Relaxed structures from a DFT study of SiH2Br2 adsorbed on Si-terminated HfSi(210) (axes b < c < a)

They can include metastable forms and reference structures, such as a clean host or a free molecule. Learned potentials proposed many of the starting structures, and made any amorphous part.

A slab (Br2H2Hf24Si25), relaxed in rev-vdW-DF2 with the first 20 atoms held:
53
Lattice="11.48 0 0 -4.7718 9.3161 0 0 0 22.5" pbc="T T F"
Si 0.788 1.233 6
Si 4.815 4.577 6
Si -1.598 5.891 6
Si 2.429 9.235 6
Hf 9.566 1.217 6.156
Hf 3.223 2.393 6.156
Hf 7.18 5.875 6.156
Hf 0.837 7.051 6.156
Hf 6.514 2.595 6.669
Hf 0.172 3.771 6.669
Hf 4.129 7.253 6.669
Hf -2.214 8.428 6.669
Si 4.923 0.411 6.825
Si 8.95 3.754 6.825
Si 2.537 5.069 6.825
Si 6.564 8.412 6.825
Si 2.329 3.303 8.543
Si 7.395 4.618 8.543
Si -0.057 7.961 8.543
Si 5.009 9.276 8.543
Hf 4.689 4.609 8.747
Hf 2.305 9.278 8.713
Hf 0.738 1.111 8.755
Hf -1.643 5.764 8.761
Hf 4.018 1.329 9.208
Hf 6.791 7.136 9.248
Hf 9.19 2.486 9.259
Hf 1.666 5.995 9.258
Si -2.324 8.411 9.334
Si 6.466 2.503 9.367
Si 0.089 3.767 9.367
Si 4.089 7.17 9.389
Hf -0.194 8.035 11.133
Si 2.542 8.003 11.112
Si 5.01 3.269 11.199
Hf 7.385 4.523 11.194
Hf 4.993 9.197 11.184
Hf 2.257 3.371 11.268
Si -2.541 6.737 11.347
Si -0.141 2.086 11.37
Hf 1.581 0.076 11.618
Hf -0.857 4.716 11.632
Hf 6.737 1.179 11.729
Hf 4.319 5.882 11.798
Si 3.974 1.187 12.002
Si 9.028 2.532 12.07
Si 1.438 5.969 12.103
Si 6.646 7.19 12.063
H 4.13 7.013 13.613
Br 3.48 4.088 13.841
Si 2.597 6.885 13.937
Br 2.182 9.21 14.328
H 2.467 6.481 15.365

A slab (Br2H2Hf24Si25), relaxed in rev-vdW-DF2 with the first 20 atoms held:
53
Lattice="11.48 0 0 -4.7718 9.3161 0 0 0 22.5" pbc="T T F"
Si 0.788 1.233 6
Si 4.815 4.577 6
Si -1.598 5.891 6
Si 2.429 9.235 6
Hf 9.566 1.217 6.156
Hf 3.223 2.393 6.156
Hf 7.18 5.875 6.156
Hf 0.837 7.051 6.156
Hf 6.514 2.595 6.669
Hf 0.172 3.771 6.669
Hf 4.129 7.253 6.669
Hf -2.214 8.428 6.669
Si 4.923 0.411 6.825
Si 8.95 3.754 6.825
Si 2.537 5.069 6.825
Si 6.564 8.412 6.825
Si 2.329 3.303 8.543
Si 7.395 4.618 8.543
Si -0.057 7.961 8.543
Si 5.009 9.276 8.543
Hf 2.306 9.289 8.735
Hf 0.738 1.105 8.76
Hf 4.691 4.603 8.75
Hf -1.649 5.769 8.753
Hf 9.17 2.489 9.242
Hf 1.641 5.987 9.215
Hf 4.031 1.341 9.251
Si 0.068 3.758 9.342
Hf 6.795 7.135 9.259
Si 6.454 2.522 9.411
Si 4.069 7.173 9.371
Si -2.313 8.417 9.352
Hf 2.24 3.362 11.179
Hf 7.36 4.551 11.195
Hf -0.165 8.007 11.176
Si 2.512 7.975 11.176
Hf 4.998 9.177 11.227
Si -0.143 2.101 11.319
Si -2.509 6.734 11.34
Si 4.95 3.332 11.383
Hf 1.585 0.086 11.633
Hf -0.793 4.744 11.625
Hf 4.344 5.952 11.716
Hf 6.738 1.206 11.795
Si 9.039 2.594 12.013
Si 1.574 5.884 12.029
Si 3.967 1.21 12.072
Si 6.714 7.163 12.06
H 9.791 0.212 13.171
H 3.785 6.562 13.611
Si 4.447 8.051 13.563
Br 2.411 9.243 14.324
Br 5.54 7.92 15.531

A slab (Br2H2Hf24Si25), relaxed in rev-vdW-DF2 with the first 20 atoms held:
53
Lattice="11.48 0 0 -4.7718 9.3161 0 0 0 22.5" pbc="T T F"
Si 0.788 1.233 6
Si 4.815 4.577 6
Si -1.598 5.891 6
Si 2.429 9.235 6
Hf 9.566 1.217 6.156
Hf 3.223 2.393 6.156
Hf 7.18 5.875 6.156
Hf 0.837 7.051 6.156
Hf 6.514 2.595 6.669
Hf 0.172 3.771 6.669
Hf 4.129 7.253 6.669
Hf -2.214 8.428 6.669
Si 4.923 0.411 6.825
Si 8.95 3.754 6.825
Si 2.537 5.069 6.825
Si 6.564 8.412 6.825
Si 2.329 3.303 8.543
Si 7.395 4.618 8.543
Si -0.057 7.961 8.543
Si 5.009 9.276 8.543
Hf -1.648 5.772 8.75
Hf 0.727 1.112 8.762
Hf 4.693 4.611 8.766
Hf 2.309 9.285 8.753
Hf 4.031 1.349 9.233
Hf 1.644 5.993 9.213
Hf 6.801 7.127 9.221
Hf 9.177 2.484 9.262
Si 0.068 3.767 9.342
Si -2.315 8.43 9.341
Si 6.458 2.525 9.426
Si 4.08 7.172 9.395
Hf 2.254 3.381 11.177
Hf 7.385 4.553 11.188
Hf -0.148 8.029 11.172
Si 2.536 7.961 11.208
Hf 4.982 9.218 11.224
Si -0.132 2.135 11.325
Si -2.507 6.76 11.325
Si 4.964 3.37 11.39
Hf 1.597 0.11 11.618
Hf -0.777 4.788 11.613
Hf 6.79 1.215 11.836
Hf 4.348 5.96 11.802
Si 3.949 1.249 12.01
Si 1.581 5.901 12.024
Si 6.721 7.169 11.983
Si 9.081 2.649 12.056
H 5.592 9.186 13.091
Si 8.85 0.126 13.681
Br 4.004 7.089 14.449
Br 6.43 0.775 14.46
H 9.318 0.785 14.931

A slab (Br2H2Hf24Si25), relaxed in rev-vdW-DF2 with the first 20 atoms held:
53
Lattice="11.48 0 0 -4.7718 9.3161 0 0 0 22.5" pbc="T T F"
Si 0.788 1.233 6
Si 4.815 4.577 6
Si -1.598 5.891 6
Si 2.429 9.235 6
Hf 9.566 1.217 6.156
Hf 3.223 2.393 6.156
Hf 7.18 5.875 6.156
Hf 0.837 7.051 6.156
Hf 6.514 2.595 6.669
Hf 0.172 3.771 6.669
Hf 4.129 7.253 6.669
Hf -2.214 8.428 6.669
Si 4.923 0.411 6.825
Si 8.95 3.754 6.825
Si 2.537 5.069 6.825
Si 6.564 8.412 6.825
Si 2.329 3.303 8.543
Si 7.395 4.618 8.543
Si -0.057 7.961 8.543
Si 5.009 9.276 8.543
Hf 2.302 9.297 8.712
Hf 0.742 1.1 8.76
Hf 4.682 4.621 8.761
Hf -1.643 5.761 8.761
Hf 4.032 1.343 9.246
Hf 9.188 2.477 9.212
Hf 1.638 5.99 9.219
Si 0.081 3.753 9.344
Hf 6.796 7.121 9.259
Si -2.314 8.415 9.342
Si 6.455 2.543 9.359
Si 4.075 7.175 9.377
Si 2.493 7.976 11.129
Hf 2.254 3.377 11.18
Hf 7.44 4.49 11.227
Hf -0.157 8.026 11.178
Hf 4.963 9.193 11.238
Si -0.113 2.07 11.349
Si 4.967 3.382 11.346
Si -2.475 6.724 11.341
Hf 1.659 0.122 11.616
Hf 6.749 1.243 11.616
Hf -0.764 4.732 11.626
Hf 4.325 5.987 11.803
Si 9.091 2.498 11.976
Si 6.757 7.298 12.048
Si 4.028 1.244 12.073
Si 1.592 5.901 12.061
H 4.823 5.343 13.783
Br 4.185 8.301 13.801
Si 6.101 6.214 14.04
Br 7.57 4.444 14.232
H 6.041 6.714 15.438
